Relaxed crystal structures

Tl2CrBr4 (P4/mmm), relaxed in r2SCAN:
{"group": "P4/mmm", "cell": {"a": 7.663, "c": 4.222}, "sites": [["Tl", "2e", 0, 0.5, 0.5], ["Cr", "1a", 0, 0, 0], ["Br", "4j", 0.2311, 0.2311, 0]]}

TlCrO2 (R-3m), relaxed in r2SCAN:
{"group": "R-3m", "cell": {"a": 3.042, "c": 19.7}, "sites": [["Tl", "3b", 0, 0, 0.5], ["Cr", "3a", 0, 0, 0], ["O", "6c", 0, 0, 0.2841]]}

TlCrF3 (Pm-3m), relaxed in r2SCAN:
{"group": "Pm-3m", "cell": {"a": 4.189}, "sites": [["Tl", "1a", 0, 0, 0], ["Cr", "1b", 0.5, 0.5, 0.5], ["F", "3c", 0, 0.5, 0.5]]}

NaTlCrCl4 (Pmmm), relaxed in r2SCAN:
{"group": "Pmmm", "cell": {"a": 6.984, "b": 7.332, "c": 4.349}, "sites": [["Cr", "1a", 0, 0, 0], ["Na", "1f", 0.5, 0.5, 0], ["Tl", "1d", 0.5, 0, 0.5], ["Cl", "4y", 0.238, 0.227, 0]]}

NaTlCr2O4 (C2/m), relaxed in PBE:
{"group": "C2/m", "cell": {"a": 14.213, "b": 6.112, "c": 9.341, "beta": 101.42}, "sites": [["Na", "4i", 0.1025, 0, 0.7727], ["Na", "4i", 0.3528, 0, 0.2727], ["Tl", "4e", 0.25, 0.25, 0], ["Tl", "4h", 0, 0.2491, 0.5], ["Cr", "4f", 0.25, 0.25, 0.5], ["Cr", "4g", 0, 0.2522, 0], ["Cr", "4i", 0.1242, 0, 0.2478], ["Cr", "4i", 0.3742, 0, 0.7479], ["O", "4i", 0.0942, 0, 0.0245], ["O", "4i", 0.1559, 0, 0.4695], ["O", "4i", 0.3442, 0, 0.5247], ["O", "4i", 0.4058, 0, 0.9692], ["O", "8j", 0.0262, 0.2508, 0.2215], ["O", "8j", 0.2237, 0.2486, 0.2784]]}

TlCrICl2 (P4mm), relaxed in r2SCAN:
{"group": "P4mm", "cell": {"a": 4.939, "c": 5.845}, "sites": [["Cr", "1a", 0, 0, 0], ["Cl", "2c", 0.5, 0, 0.0082], ["I", "1a", 0, 0, 0.5055], ["Tl", "1b", 0.5, 0.5, 0.3964]]}

TlCrBr3 (C2/c), relaxed in r2SCAN:
{"group": "C2/c", "cell": {"a": 7.301, "b": 12.55, "c": 6.637, "beta": 84.28}, "sites": [["Tl", "4e", 0, 0.6572, 0.25], ["Cr", "4a", 0, 0, 0], ["Br", "4e", 0, 0.1568, 0.25], ["Br", "8f", 0.2569, 0.9155, 0.1749]]}

TlCrBrCl2 (Cmcm), relaxed in r2SCAN:
{"group": "Cmcm", "cell": {"a": 6.872, "b": 13.19, "c": 6.094}, "sites": [["Tl", "4c", 0, 0.6959, 0.25], ["Cr", "4a", 0, 0, 0], ["Br", "4c", 0, 0.1914, 0.25], ["Cl", "8g", 0.239, 0.9387, 0.25]]}
